Relaxed surfaces of SbScTe (P4/nmm)

Miller indices refer to the conventional cell with roughly a = 4.1 Å, c = 8.9 Å. A slab's termination, or an adsorbate's site, needn't be the most stable one. Unless it was free, the lattice is the bulk crystal's, which may come from another functional.

A (001) slab (4 Sb, 4 Sc and 4 Te atoms), relaxed in r2SCAN:
12
Lattice="4.1689 0 0 0 4.1689 0 0 0 30.4175" pbc="T T F"
Te 3.127 3.127 7.37
Sc 1.042 1.042 8.404
Sb 3.127 1.042 10.795
Sb 1.042 3.127 10.795
Sc 3.127 3.127 13.226
Te 1.042 1.042 14.132
Te 3.127 3.127 16.285
Sc 1.042 1.042 17.192
Sb 3.127 1.042 19.623
Sb 1.042 3.127 19.623
Sc 3.127 3.127 22.014
Te 1.042 1.042 23.048

A (110) slab (20 Sb, 20 Sc and 20 Te atoms), relaxed in r2SCAN:
60
Lattice="8.8383 0 0 0 11.7915 0 0 0 29.6394" pbc="T T F"
Sb 0.245 1.761 7.425
Sb 8.622 4.498 7.463
Te 5.408 2.884 8.93
Te 3.294 5.914 8.918
Te 5.579 8.822 8.875
Te 3.29 11.711 8.943
Sc 2.451 2.963 9.226
Sc 6.243 0 9.315
Sc 6.27 5.804 9.253
Sc 2.648 8.822 9.386
Sb 8.833 7.36 10.227
Sb 0.007 10.314 10.212
Sb 8.773 1.451 10.288
Sb 8.804 4.442 10.336
Sc 6.368 2.937 11.848
Sc 2.396 0.016 11.88
Sc 2.423 5.879 11.921
Sc 6.428 8.829 11.875
Te 3.318 2.94 11.975
Te 5.467 5.877 11.973
Te 3.38 8.832 12.043
Te 5.456 11.779 12.002
Sb 8.835 7.378 13.219
Sb -0.001 4.396 13.345
Sb 8.835 10.321 13.25
Sb 0 1.479 13.372
Te 3.307 0.001 14.824
Sc 2.391 2.947 14.841
Te 5.505 2.944 14.809
Te 3.333 5.9 14.83
Sc 6.447 5.897 14.799
Sc 2.38 8.845 14.827
Te 5.532 8.842 14.815
Sc 6.459 11.79 14.812
Sb 0.001 4.447 16.294
Sb 0 7.365 16.268
Sb 0.003 1.466 16.421
Sb 0.003 10.314 16.389
Te 5.459 0.011 17.596
Te 3.382 8.856 17.638
Te 3.371 2.967 17.667
Sc 6.416 2.964 17.718
Te 5.52 5.904 17.664
Sc 2.411 0.014 17.765
Sc 2.47 5.906 17.791
Sc 6.442 8.828 17.76
Sb 0.034 4.402 19.303
Sb 0.006 1.484 19.412
Sb 0.065 7.393 19.351
Sb 8.831 10.321 19.427
Sc 6.19 0.021 20.254
Sc 2.596 8.843 20.324
Sc 2.568 3.04 20.387
Sc 6.388 5.881 20.413
Te 5.545 2.929 20.722
Te 3.43 5.959 20.709
Te 5.548 8.924 20.696
Te 3.259 0.022 20.764
Sb 0.216 4.346 22.177
Sb 8.593 7.082 22.214

A (111) slab (10 Sb, 10 Sc and 10 Te atoms), relaxed in r2SCAN:
30
Lattice="5.8957 0 0 2.9479 9.317 0 0 0 27.338" pbc="T T F"
Te 2.948 2.565 7.677
Sc 5.896 1.736 7.995
Sb 4.45 8.301 7.998
Sb 7.342 8.301 7.998
Te 5.896 4.639 8.443
Sc 2.948 5.416 8.898
Sc 2.948 0.855 10.265
Te 5.896 1.705 10.752
Sb 4.413 7.427 10.78
Sb 7.379 7.427 10.78
Te 2.948 3.761 11.255
Sc 5.896 4.649 11.48
Sc 2.948 9.234 13.089
Te 2.948 0.823 13.298
Sb 4.438 6.519 13.669
Sb 7.354 6.519 13.669
Te 5.896 2.897 14.04
Sc 2.948 3.804 14.249
Sc 5.896 8.389 15.858
Te 2.948 9.277 16.083
Te 2.948 2.015 16.586
Sb 4.413 5.611 16.558
Sb 7.379 5.611 16.558
Sc 5.896 2.866 17.073
Sc 2.948 7.622 18.44
Te 5.896 8.399 18.895
Sc 2.948 1.985 19.343
Sb 4.45 4.736 19.34
Sb 7.342 4.736 19.34
Te 5.896 1.155 19.661

A (101) slab (8 Sb, 8 Sc and 8 Te atoms), relaxed in r2SCAN:
24
Lattice="4.1689 0 0 0 9.7722 0 0 0 29.0179" pbc="T T F"
Sb 3.127 6.094 7.037
Te 3.127 1.426 7.511
Sb 1.042 6.761 8.878
Sc 1.042 0.176 9.051
Sc 3.127 4.013 9.055
Te 1.042 2.668 10.509
Te 3.127 9.509 11.239
Sb 3.127 5.774 11.56
Sc 3.127 2.666 12.689
Sc 1.042 7.935 12.771
Sb 1.042 4.937 13.446
Te 1.042 0.951 14.053
Te 3.127 7.923 14.965
Sb 3.127 3.937 15.572
Sc 3.127 0.939 16.247
Sc 1.042 6.207 16.328
Sb 1.042 3.099 17.458
Te 1.042 9.137 17.779
Te 3.127 6.205 18.509
Sc 1.042 4.861 19.963
Sc 3.127 8.698 19.967
Sb 3.127 2.112 20.14
Te 1.042 7.448 21.507
Sb 1.042 2.78 21.981
